Relaxed structures: La0.5Bi0.5LuO3/SrZrO3 on La0.5Bi0.5LuO3(001)

Each layer is strained to the substrate's lattice, and an alloy is one ordered cell. In a superlattice, the layers' middles were held while the interfaces relaxed.

Bulk SrZrO3, strained in its (001) plane, started from a⁻a⁻c⁺ tilts (SrZrO3), relaxed in r2SCAN:
{"group": "Pnma", "cell": {"a": 5.899, "b": 8.136, "c": 5.899}, "sites": [["O", "4c", 0.0183, 0.25, 0.0778], ["O", "8d", 0.2212, 0.0403, 0.7215], ["Sr", "4c", 0.0274, 0.75, 0.4936], ["Zr", "4a", 0, 0, 0]]}

Bulk SrZrO3, strained in its (001) plane, started from a⁻a⁻c⁻ tilts (SrZrO3), relaxed in r2SCAN:
{"group": "Imma", "cell": {"a": 5.899, "b": 8.132, "c": 5.899}, "sites": [["O", "4e", 0, 0.25, 0.0823], ["O", "8g", 0.25, 0.044, 0.75], ["Sr", "4e", 0, 0.25, 0.51], ["Zr", "4a", 0, 0, 0]]}

A superlattice of the two layers (6 Bi, 5 La, 11 Lu, 72 O, 13 Sr and 13 Zr atoms), relaxed in r2SCAN:
120
Lattice="5.899 0 0 0 5.899 0 0 0 49.421" pbc="T T T"
Lu 0.048 0.036 0.038
Zr 2.877 2.953 -0.004
O 4.115 1.278 0.51
O 4.707 4.108 0.547
Bi 5.772 2.78 2.017
O 0.687 0.246 2.126
O 2.236 3.184 2.064
La 2.969 5.663 2.097
O 4.767 4.074 3.534
O 4.037 1.098 3.735
Lu 2.953 2.949 4.164
Lu 0.001 5.89 4.184
O 1.917 4.832 4.572
O 1.135 1.821 4.801
La 2.925 0.249 6.265
O 3.744 2.686 6.265
Bi 0.077 3.097 6.263
O 5.208 5.654 6.271
O 1.118 1.833 7.749
O 1.892 4.82 7.932
Lu 0 0 8.356
Lu 2.95 2.95 8.356
O 4.007 1.079 8.78
O 4.781 4.066 8.963
O 0.688 0.245 10.445
Bi 5.823 2.786 10.445
O 2.161 3.207 10.445
La 2.972 5.651 10.445
O 4.781 4.066 11.926
O 4.007 1.079 12.11
Lu 0 0 12.534
Lu 2.95 2.95 12.534
O 1.892 4.82 12.957
O 1.118 1.833 13.141
La 2.927 0.248 14.622
O 3.738 2.692 14.622
Bi 0.076 3.113 14.622
O 5.211 5.654 14.622
O 1.12 1.827 16.105
O 1.889 4.816 16.284
Lu 5.898 0.006 16.714
Lu 2.947 2.945 16.708
O 3.984 1.059 17.115
O 4.786 4.056 17.317
O 0.67 0.187 18.816
Bi 5.833 2.843 18.843
O 2.144 3.236 18.797
La 2.969 5.64 18.758
O 4.692 4.086 20.271
O 3.897 1.006 20.513
Lu 5.828 0.048 20.901
Lu 2.932 2.894 20.923
O 1.082 1.801 21.432
O 1.557 4.557 21.518
Bi 0.296 3.302 22.927
Sr 2.86 0.218 22.981
O 3.469 2.809 23.021
O 5.296 5.639 23.03
O 1.274 1.653 24.629
O 1.557 4.53 24.608
Zr 5.83 0.04 24.999
Zr 3.015 2.964 25.009
O 4.229 1.308 25.408
O 4.513 4.311 25.466
O 0.469 0.099 27.034
Sr 5.876 2.818 27.057
O 2.464 3.051 27.052
Sr 2.981 5.741 27.102
O 4.267 1.315 28.758
O 4.591 4.263 28.763
Zr 0.004 0.006 29.075
Zr 2.949 2.95 29.076
O 1.312 1.644 29.41
O 1.646 4.601 29.405
Sr 2.914 0.162 31.12
O 3.405 2.844 31.116
Sr 0.036 3.112 31.114
O 5.446 5.795 31.113
O 1.306 1.645 32.821
O 1.643 4.594 32.821
Zr 0 0 33.148
Zr 2.95 2.95 33.148
O 4.256 1.305 33.476
O 4.593 4.254 33.476
O 0.459 0.108 35.183
Sr 5.861 2.788 35.183
O 2.491 3.058 35.183
Sr 2.987 5.737 35.183
O 4.256 1.305 36.889
O 4.593 4.254 36.889
Zr 0 0 37.217
Zr 2.95 2.95 37.217
O 1.306 1.645 37.544
O 1.643 4.594 37.544
Sr 2.912 0.162 39.251
O 3.408 2.841 39.251
Sr 0.038 3.111 39.251
O 5.44 5.791 39.251
O 1.306 1.648 40.957
O 1.643 4.596 40.961
Zr 5.898 0.002 41.287
Zr 2.949 2.952 41.281
O 4.254 1.308 41.611
O 4.589 4.256 41.61
O 0.454 0.112 43.316
Sr 5.862 2.793 43.308
O 2.492 3.054 43.322
Sr 2.982 5.746 43.313
O 4.251 1.313 45.035
O 4.593 4.251 45.009
Zr 2.949 2.97 45.347
Zr 5.891 0.018 45.367
O 1.305 1.661 45.68
O 1.653 4.606 45.672
Sr 2.927 0.201 47.338
Sr 0.016 3.165 47.325
O 3.43 2.848 47.412
O 5.411 5.733 47.361
O 1.237 1.831 49.042
O 1.895 4.753 49.149
